Relaxed crystal structures

Ba2CoSi2O7 (P-421m), relaxed in r2SCAN:
{"group": "P-42_1m", "cell": {"a": 8.229, "c": 5.413}, "sites": [["Ba", "4e", 0.1655, 0.6655, 0.4908], ["Co", "2a", 0, 0, 0], ["Si", "4e", 0.3636, 0.8636, 0.0402], ["O", "2c", 0, 0.5, 0.8638], ["O", "4e", 0.3606, 0.8606, 0.7442], ["O", "8f", 0.0782, 0.1957, 0.8243]]}

Ba2CoSi2O7 (P-421m), relaxed in r2SCANh:
{"group": "P-42_1m", "cell": {"a": 8.214, "c": 5.409}, "sites": [["Ba", "4e", 0.1655, 0.6655, 0.4907], ["Co", "2a", 0, 0, 0], ["Si", "4e", 0.3636, 0.8636, 0.0413], ["O", "2c", 0, 0.5, 0.8634], ["O", "4e", 0.3605, 0.8605, 0.7457], ["O", "8f", 0.0781, 0.1958, 0.8237]]}

Li2MnSiO4 (Pmn21), relaxed in r2SCAN:
{"group": "Pmn2_1", "cell": {"a": 6.292, "b": 5.34, "c": 4.966}, "sites": [["Li", "4b", 0.2493, 0.1693, 0], ["Mn", "2a", 0, 0.3289, 0.4976], ["Si", "2a", 0, 0.678, 0.0071], ["O", "2a", 0, 0.3833, 0.9105], ["O", "2a", 0, 0.6846, 0.3367], ["O", "4b", 0.2125, 0.8205, 0.8941]]}

Li2VSiO5 (P4/nmm), relaxed in r2SCAN:
{"group": "P4/nmm", "origin": 2, "cell": {"a": 6.335, "c": 4.457}, "sites": [["Li", "4d", 0, 0, 0], ["V", "2c", 0.25, 0.25, 0.4164], ["Si", "2b", 0.75, 0.25, 0.5], ["O", "2c", 0.25, 0.25, 0.7832], ["O", "8i", 0.25, 0.5437, 0.2814]]}

Fe3Si2O8 (P21/c), relaxed in r2SCAN:
{"group": "P2_1/c", "cell": {"a": 5.808, "b": 4.806, "c": 10.119, "beta": 91.4}, "sites": [["Fe", "2a", 0, 0, 0], ["Fe", "4e", 0.2614, 0.0043, 0.7298], ["Si", "4e", 0.2476, 0.562, 0.9056], ["O", "4e", 0.0254, 0.7271, 0.8316], ["O", "4e", 0.2374, 0.2287, 0.899], ["O", "4e", 0.2322, 0.6893, 0.0547], ["O", "4e", 0.4571, 0.6953, 0.8218]]}

MgSc2Si2O8 (P21/c), relaxed in r2SCAN:
{"group": "P2_1/c", "cell": {"a": 5.984, "b": 4.858, "c": 10.475, "beta": 90.44}, "sites": [["Mg", "2a", 0, 0, 0], ["Sc", "4e", 0.2578, 0.0043, 0.7257], ["Si", "4e", 0.243, 0.5643, 0.9071], ["O", "4e", 0.0298, 0.7344, 0.8381], ["O", "4e", 0.2225, 0.2358, 0.8957], ["O", "4e", 0.2382, 0.6862, 0.0508], ["O", "4e", 0.4464, 0.6892, 0.8208]]}

Na2Cu5Si4O14 (P-1), relaxed in r2SCAN:
{"group": "P-1", "cell": {"a": 5.784, "b": 7.792, "c": 8, "alpha": 63.75, "beta": 87.2, "gamma": 69.06}, "sites": [["Na", "2i", 0.2709, 0.8661, 0.4416], ["Cu", "1a", 0, 0, 0], ["Cu", "2i", 0.0832, 0.6071, 0.8196], ["Cu", "2i", 0.3116, 0.5674, 0.2729], ["Si", "2i", 0.1914, 0.212, 0.5905], ["Si", "2i", 0.4851, 0.7596, 0.8628], ["O", "2i", 0.012, 0.7969, 0.2566], ["O", "2i", 0.0765, 0.1939, 0.4218], ["O", "2i", 0.2206, 0.3619, 0.0542], ["O", "2i", 0.3015, 0.391, 0.5276], ["O", "2i", 0.3053, 0.7788, 0.0219], ["O", "2i", 0.4067, 0.6388, 0.7646], ["O", "2i", 0.4373, 0.9943, 0.704]]}

Rb4CuSi2O7 (P-1), relaxed in r2SCAN:
{"group": "P-1", "cell": {"a": 6.279, "b": 7.131, "c": 7.156, "alpha": 114.57, "beta": 100.43, "gamma": 107.86}, "sites": [["Rb", "2i", 0.1804, 0.4204, 0.7791], ["Rb", "2i", 0.4357, 0.9567, 0.7235], ["Cu", "1a", 0, 0, 0], ["Si", "2i", 0.2825, 0.4202, 0.275], ["O", "1h", 0.5, 0.5, 0.5], ["O", "2i", 0.0245, 0.2599, 0.267], ["O", "2i", 0.2957, 0.6415, 0.2628], ["O", "2i", 0.3133, 0.2296, 0.0638]]}

Sr2MnSi2O7 (P-421m), relaxed in r2SCAN:
{"group": "P-42_1m", "cell": {"a": 8.129, "c": 5.156}, "sites": [["Sr", "4e", 0.1664, 0.6664, 0.4937], ["Mn", "2a", 0, 0, 0], ["Si", "4e", 0.3632, 0.8632, 0.0601], ["O", "2c", 0, 0.5, 0.8342], ["O", "4e", 0.3604, 0.8604, 0.7497], ["O", "8f", 0.0785, 0.1954, 0.7932]]}

Ca2CoSi2O7 (P-421m), relaxed in r2SCAN:
{"group": "P-42_1m", "cell": {"a": 7.816, "c": 5.003}, "sites": [["Ca", "4e", 0.1688, 0.6688, 0.4986], ["Co", "2a", 0, 0, 0], ["Si", "4e", 0.359, 0.859, 0.0684], ["O", "2c", 0, 0.5, 0.8159], ["O", "4e", 0.3574, 0.8574, 0.7492], ["O", "8f", 0.0819, 0.1857, 0.7767]]}

Sr2CoSi2O7 (P-421m), relaxed in r2SCAN:
{"group": "P-42_1m", "cell": {"a": 8.024, "c": 5.164}, "sites": [["Sr", "4e", 0.1658, 0.6658, 0.4932], ["Co", "2a", 0, 0, 0], ["Si", "4e", 0.3616, 0.8616, 0.0533], ["O", "2c", 0, 0.5, 0.839], ["O", "4e", 0.3605, 0.8605, 0.7434], ["O", "8f", 0.0797, 0.1912, 0.8006]]}
